Relaxed structures: I-42d MgSiAs2(100) on Pn-3m Cu2O(111)

1 cell of MgSiAs2(100) on 2 of Cu2O(111), with [010] along [10-1]; the film is strained by +1.6% and −2.7% in the plane and +0.7% along its normal. The learned potential PET-MAD placed the film on the substrate, for up to three pairs of terminations. DFT then relaxed up to 6 Å on each side of the interface, with the rest of the substrate held and the rest of the film rigid, and the same atoms of each slab alone.

The interface (32 As, 72 Cu, 16 Mg, 36 O and 16 Si atoms), relaxed in r2SCAN+rVV10:
172
Lattice="5.996 0 0 0 10.3853 0 0 0 60.48" pbc="T T F"
O 2.999 1.243 7.639
O 0.001 6.436 7.639
Cu 1.519 0.443 8.293
Cu 4.487 0.474 8.31
Cu 2.973 2.923 8.306
Cu 4.517 5.636 8.293
Cu 1.489 5.667 8.31
Cu 5.971 8.116 8.306
Cu 0.066 2.376 8.523
Cu 3.064 7.569 8.523
O 2.997 4.707 8.796
O 5.995 9.9 8.796
O 5.98 3.453 10.085
O 2.982 8.646 10.085
Cu 3.002 4.97 10.635
Cu 0.004 10.162 10.635
Cu 5.988 5.177 10.663
Cu 2.99 10.37 10.663
Cu 1.473 2.617 10.757
Cu 4.5 2.603 10.75
Cu 1.502 7.796 10.75
Cu 4.471 7.809 10.757
O 2.985 1.713 11.271
O 5.983 6.906 11.271
O 0 0 12.469
O 2.998 5.193 12.469
Cu 0 1.731 13.081
Cu 2.998 1.731 13.081
Cu 1.499 4.327 13.081
Cu 4.497 4.327 13.081
Cu 0 6.923 13.081
Cu 2.998 6.923 13.081
Cu 1.499 9.52 13.081
Cu 4.497 9.52 13.081
O 0 3.462 13.693
O 2.998 8.654 13.693
O 2.998 1.731 14.917
O 0 6.923 14.917
Cu 1.499 0.865 15.529
Cu 4.497 0.865 15.529
Cu 0 3.462 15.529
Cu 2.998 3.462 15.529
Cu 1.499 6.058 15.529
Cu 4.497 6.058 15.529
Cu 0 8.654 15.529
Cu 2.998 8.654 15.529
O 0 0 16.141
O 2.998 5.193 16.141
O 0 3.462 17.365
O 2.998 8.654 17.365
Cu 0 0 17.977
Cu 2.998 0 17.977
Cu 1.499 2.596 17.977
Cu 4.497 2.596 17.977
Cu 0 5.193 17.977
Cu 2.998 5.193 17.977
Cu 1.499 7.789 17.977
Cu 4.497 7.789 17.977
O 2.998 1.731 18.589
O 0 6.923 18.589
O 0 0 19.813
O 2.998 5.193 19.813
Cu 0 1.731 20.424
Cu 2.998 1.731 20.424
Cu 1.499 4.327 20.424
Cu 4.497 4.327 20.424
Cu 0 6.923 20.424
Cu 2.998 6.923 20.424
Cu 1.499 9.52 20.424
Cu 4.497 9.52 20.424
O 0 3.462 21.037
O 2.998 8.654 21.037
O 2.998 1.731 22.26
O 0 6.923 22.26
Cu 1.499 0.865 22.872
Cu 4.497 0.865 22.872
Cu 0 3.462 22.872
Cu 2.998 3.462 22.872
Cu 1.499 6.058 22.872
Cu 4.497 6.058 22.872
Cu 0 8.654 22.872
Cu 2.998 8.654 22.872
O 2.995 5.196 23.442
O 0.002 10.382 23.472
O 0.098 3.507 24.689
O 3.043 8.647 24.717
Cu 1.635 2.59 25.199
Cu 3.324 5.236 25.233
Cu 4.608 2.561 25.309
Cu 0.146 5.269 25.32
Cu 4.557 7.772 25.342
Cu 5.857 10.333 25.305
Cu 1.526 7.844 25.392
Cu 3.008 10.38 25.358
O 3.086 1.725 25.974
O 0.062 6.973 26.094
O 3.624 5.246 27.041
O 5.735 10.246 27.128
Cu 0.162 1.625 27.334
Cu 2.075 4.286 27.257
Cu 5.096 4.268 27.533
Cu 3.138 6.932 27.576
Cu 1.44 9.568 27.584
O 0.642 3.323 27.844
Cu 2.977 1.37 27.85
Cu 5.582 7.46 27.881
O 2.365 8.259 28.629
Cu 4.625 10.247 28.798
Si 1.3 7.356 29.525
Mg 1.389 2.905 29.598
As 2.862 0.815 30.137
As 5.339 8.381 30.064
As 2.367 5.512 30.358
As 5.232 3.657 30.689
Mg 1.031 9.919 31.67
Si 3.973 2.092 31.838
Mg 3.952 7.027 31.858
Si 0.912 4.602 32.008
As 2.46 3.285 33.196
As 5.255 0.707 33.267
As 5.691 5.959 33.417
As 2.464 8.539 33.489
Mg 0.969 2.041 34.821
Mg 3.969 4.645 34.822
Si 0.972 7.24 34.822
Si 3.967 9.834 34.825
As 5.466 8.535 36.091
As 2.691 0.749 36.307
As 2.245 5.937 36.307
As 5.469 3.344 36.524
Si 3.969 2.047 37.794
Si 0.969 4.641 37.797
Mg 3.967 7.234 37.793
Mg 0.971 9.838 37.794
As 2.469 3.342 39.063
As 5.243 0.744 39.279
As 5.689 5.942 39.279
As 2.471 8.537 39.496
Mg 0.969 2.041 40.765
Mg 3.969 4.645 40.766
Si 0.972 7.24 40.766
Si 3.967 9.834 40.769
As 5.466 8.535 42.035
As 2.691 0.749 42.252
As 2.245 5.937 42.251
As 5.469 3.344 42.468
Si 3.969 2.047 43.738
Si 0.969 4.641 43.742
Mg 3.967 7.234 43.737
Mg 0.971 9.838 43.738
As 2.469 3.342 45.007
As 5.243 0.744 45.224
As 5.689 5.942 45.224
As 2.471 8.537 45.44
Mg 0.969 2.041 46.709
Mg 3.969 4.645 46.71
Si 0.972 7.24 46.71
Si 3.967 9.834 46.714
As 5.484 8.553 47.987
As 2.598 0.688 48.115
As 2.285 5.948 48.232
As 5.45 3.357 48.459
Si 3.847 1.991 49.56
Mg 4.146 7.188 49.749
Si 0.971 4.704 49.776
Mg 1.02 9.758 49.79
As 2.264 3.045 51.014
As 4.899 0.507 51.107
Mg 4.423 4.339 51.236
As 0.056 6.211 51.311
As 3.109 9.13 51.349
Si 3.158 0.551 52.769

The strained slab of I-42d MgSiAs2(100) alone (32 As, 16 Mg and 16 Si atoms), relaxed in r2SCAN+rVV10:
64
Lattice="5.996 0 0 0 10.3853 0 0 0 38.4" pbc="T T F"
Mg 1.582 2.819 7.646
As 5.332 8.543 7.946
As 2.92 0.745 8.108
As 2.321 5.572 8.258
As 5.354 3.658 8.621
Si 0.423 6.79 8.645
Mg 1.043 9.969 9.605
Si 3.974 2.008 9.733
Mg 3.822 7.295 9.699
Si 1.103 4.473 9.996
As 5.338 0.796 11.25
As 2.644 3.276 11.217
As 5.822 6.037 11.205
As 2.501 8.647 11.48
Mg 1.038 2.127 12.763
Mg 4.039 4.731 12.764
Si 1.041 7.325 12.764
Si 4.037 9.92 12.768
As 5.536 8.62 14.033
As 2.76 0.835 14.25
As 2.314 6.023 14.25
As 5.538 3.429 14.466
Si 4.039 2.132 15.737
Si 1.039 4.727 15.74
Mg 4.036 7.319 15.735
Mg 1.041 9.923 15.736
As 2.538 3.428 17.005
As 5.312 0.83 17.222
As 5.758 6.028 17.222
As 2.54 8.622 17.439
Mg 1.038 2.127 18.707
Mg 4.039 4.731 18.709
Si 1.041 7.325 18.709
Si 4.037 9.92 18.712
As 5.536 8.62 19.977
As 2.76 0.835 20.194
As 2.314 6.023 20.194
As 5.538 3.429 20.411
Si 4.039 2.132 21.681
Si 1.039 4.727 21.684
Mg 4.036 7.319 21.68
Mg 1.041 9.923 21.681
As 2.538 3.428 22.95
As 5.312 0.83 23.166
As 5.758 6.028 23.166
As 2.54 8.622 23.383
Mg 1.038 2.127 24.652
Mg 4.039 4.731 24.653
Si 1.041 7.325 24.653
Si 4.037 9.92 24.656
As 5.553 8.638 25.93
As 2.668 0.773 26.058
As 2.354 6.034 26.174
As 5.52 3.442 26.402
Si 3.917 2.076 27.502
Si 1.04 4.79 27.718
Mg 4.215 7.274 27.691
Mg 1.09 9.844 27.732
As 4.968 0.592 29.05
As 2.334 3.131 28.957
Mg 4.493 4.425 29.179
As 0.125 6.296 29.253
As 3.178 9.215 29.292
Si 3.227 0.637 30.711

The interface (32 As, 72 Cu, 16 Mg, 36 O and 16 Si atoms), relaxed in r2SCAN+rVV10:
172
Lattice="5.996 0 0 0 10.3853 0 0 0 60.48" pbc="T T F"
O 2.999 1.243 7.574
O 0.001 6.436 7.574
Cu 1.519 0.443 8.228
Cu 4.487 0.474 8.245
Cu 2.973 2.923 8.24
Cu 4.517 5.636 8.228
Cu 1.489 5.667 8.245
Cu 5.971 8.116 8.24
Cu 0.066 2.376 8.457
Cu 3.064 7.569 8.457
O 2.997 4.707 8.73
O 5.995 9.9 8.73
O 5.98 3.453 10.019
O 2.982 8.646 10.019
Cu 3.002 4.97 10.569
Cu 5.988 5.177 10.598
Cu 0.004 10.162 10.569
Cu 2.99 10.37 10.598
Cu 1.473 2.617 10.692
Cu 4.5 2.603 10.685
Cu 1.502 7.796 10.685
Cu 4.471 7.809 10.692
O 2.985 1.713 11.205
O 5.983 6.906 11.205
O 0 0 12.403
O 2.998 5.193 12.403
Cu 0 1.731 13.015
Cu 2.998 1.731 13.015
Cu 1.499 4.327 13.015
Cu 4.497 4.327 13.015
Cu 0 6.923 13.015
Cu 2.998 6.923 13.015
Cu 1.499 9.52 13.015
Cu 4.497 9.52 13.015
O 0 3.462 13.627
O 2.998 8.654 13.627
O 2.998 1.731 14.851
O 0 6.923 14.851
Cu 1.499 0.865 15.463
Cu 4.497 0.865 15.463
Cu 0 3.462 15.463
Cu 2.998 3.462 15.463
Cu 1.499 6.058 15.463
Cu 4.497 6.058 15.463
Cu 0 8.654 15.463
Cu 2.998 8.654 15.463
O 0 0 16.075
O 2.998 5.193 16.075
O 0 3.462 17.299
O 2.998 8.654 17.299
Cu 0 0 17.911
Cu 2.998 0 17.911
Cu 1.499 2.596 17.911
Cu 4.497 2.596 17.911
Cu 0 5.193 17.911
Cu 2.998 5.193 17.911
Cu 1.499 7.789 17.911
Cu 4.497 7.789 17.911
O 2.998 1.731 18.523
O 0 6.923 18.523
O 0 0 19.747
O 2.998 5.193 19.747
Cu 0 1.731 20.359
Cu 2.998 1.731 20.359
Cu 1.499 4.327 20.359
Cu 4.497 4.327 20.359
Cu 0 6.923 20.359
Cu 2.998 6.923 20.359
Cu 1.499 9.52 20.359
Cu 4.497 9.52 20.359
O 0 3.462 20.971
O 2.998 8.654 20.971
O 2.998 1.731 22.195
O 0 6.923 22.195
Cu 1.499 0.865 22.807
Cu 4.497 0.865 22.807
Cu 0 3.462 22.807
Cu 2.998 3.462 22.807
Cu 1.499 6.058 22.807
Cu 4.497 6.058 22.807
Cu 0 8.654 22.807
Cu 2.998 8.654 22.807
O 0 10.384 23.361
O 3 5.193 23.453
O 5.929 3.501 24.64
O 3.061 8.652 24.632
Cu 2.996 0.014 25.172
Cu 1.435 2.611 25.2
Cu 4.412 2.639 25.2
Cu 0.005 5.239 25.217
Cu 0.017 10.361 25.173
Cu 2.859 5.247 25.304
Cu 1.588 7.798 25.305
Cu 4.551 7.793 25.258
O 2.929 1.735 25.777
O 0.067 6.96 25.859
O 0.016 10.382 26.986
O 2.705 5.341 27.132
Cu 5.897 1.742 27.514
Cu 5.584 6.392 27.568
Cu 1.587 9.716 27.62
Cu 4.435 9.721 27.623
Cu 3.299 1.708 27.657
Cu 2.909 7.165 27.688
Cu 1.281 4.32 27.781
Cu 4.21 4.262 27.81
O 5.818 3.334 28.402
O 3.01 8.947 28.427
As 2.663 3.004 29.394
As 4.695 6.468 29.621
Mg 0.272 2.446 30.221
Mg 2.938 8.938 30.4
Si 3.517 4.743 30.747
Si 0.623 7.45 30.656
As 1.853 5.849 31.939
As 1.812 0.656 32.041
As 5.086 8.612 32.031
As 4.705 3.248 32.094
Si 3.3 1.91 33.437
Mg 3.421 7.231 33.524
Si 0.361 9.866 33.511
Mg 0.379 4.549 33.587
As 4.84 0.739 34.781
As 2.097 3.289 34.982
As 1.651 8.476 34.982
As 4.875 5.883 35.198
Mg 0.378 1.992 36.468
Si 3.376 4.586 36.468
Si 0.376 7.181 36.472
Mg 3.373 9.773 36.467
As 1.875 5.881 37.737
As 4.649 3.284 37.954
As 5.095 8.481 37.954
As 1.877 0.69 38.17
Si 3.373 1.988 39.444
Mg 0.375 4.58 39.439
Mg 3.376 7.184 39.44
Si 0.378 9.779 39.441
As 4.873 0.689 40.709
As 2.097 3.289 40.926
As 1.651 8.476 40.926
As 4.875 5.883 41.143
Mg 0.378 1.992 42.413
Si 3.376 4.586 42.413
Si 0.376 7.181 42.416
Mg 3.373 9.773 42.411
As 1.875 5.881 43.681
As 4.649 3.284 43.898
As 5.095 8.481 43.898
As 1.877 0.69 44.115
Si 3.373 1.988 45.388
Mg 0.375 4.58 45.384
Mg 3.376 7.184 45.385
Si 0.378 9.779 45.385
As 4.873 0.689 46.654
As 2.097 3.289 46.87
As 1.651 8.476 46.87
As 4.875 5.883 47.087
Mg 0.197 2.148 48.222
Si 3.409 4.595 48.384
Si 0.365 7.164 48.371
Mg 3.407 9.769 48.382
As 1.856 5.842 49.664
As 1.653 0.79 49.79
As 4.563 3.282 49.971
As 5.169 8.413 49.961
Mg 0.965 3.712 50.945
Mg 2.994 7.689 51.116
Si 2.988 2.058 51.296
Si 0.35 9.973 51.354
As 4.193 0.508 52.662
As 2.162 9.329 52.919

The strained slab of I-42d MgSiAs2(100) alone (32 As, 16 Mg and 16 Si atoms), relaxed in r2SCAN+rVV10:
64
Lattice="5.996 0 0 0 10.3853 0 0 0 38.4" pbc="T T F"
As 1.608 4.098 7.242
As 5.587 5.643 7.487
Si 3.415 4.734 8.809
Si 0.814 7.255 8.822
Mg 0.759 2.415 9.003
Mg 2.853 8.886 9.132
As 4.618 3.191 10.187
As 5.216 8.45 10.167
As 2.11 5.97 10.338
As 1.945 0.602 10.464
Mg 0.392 4.553 11.735
Si 0.383 9.752 11.744
Si 3.432 1.922 11.767
Mg 3.599 7.308 11.896
As 4.913 0.64 13.047
As 2.133 3.245 13.257
As 1.687 8.433 13.257
As 4.911 5.839 13.473
Mg 0.413 1.948 14.743
Si 3.412 4.543 14.744
Si 0.411 7.137 14.747
Mg 3.409 9.729 14.742
As 1.911 5.837 16.012
As 4.685 3.24 16.229
As 5.131 8.438 16.229
As 1.913 0.647 16.446
Si 3.409 1.944 17.719
Mg 0.411 4.537 17.715
Mg 3.411 7.141 17.716
Si 0.413 9.735 17.716
As 4.909 0.645 18.984
As 2.133 3.245 19.201
As 1.687 8.433 19.201
As 4.911 5.839 19.418
Mg 0.413 1.948 20.688
Si 3.412 4.543 20.688
Si 0.411 7.137 20.691
Mg 3.409 9.729 20.687
As 1.911 5.837 21.957
As 4.685 3.24 22.173
As 5.131 8.438 22.173
As 1.913 0.647 22.39
Si 3.409 1.944 23.663
Mg 0.411 4.537 23.659
Mg 3.411 7.141 23.66
Si 0.413 9.735 23.66
As 4.909 0.645 24.929
As 2.133 3.245 25.145
As 1.687 8.433 25.145
As 4.911 5.839 25.362
Mg 0.233 2.104 26.497
Si 0.401 7.12 26.646
Si 3.445 4.551 26.659
Mg 3.443 9.725 26.657
As 1.892 5.798 27.939
As 1.689 0.746 28.065
As 4.599 3.239 28.246
As 5.205 8.369 28.236
Mg 1.001 3.668 29.22
Mg 3.03 7.645 29.391
Si 3.024 2.014 29.571
Si 0.386 9.929 29.63
As 4.229 0.464 30.937
As 2.197 9.285 31.194
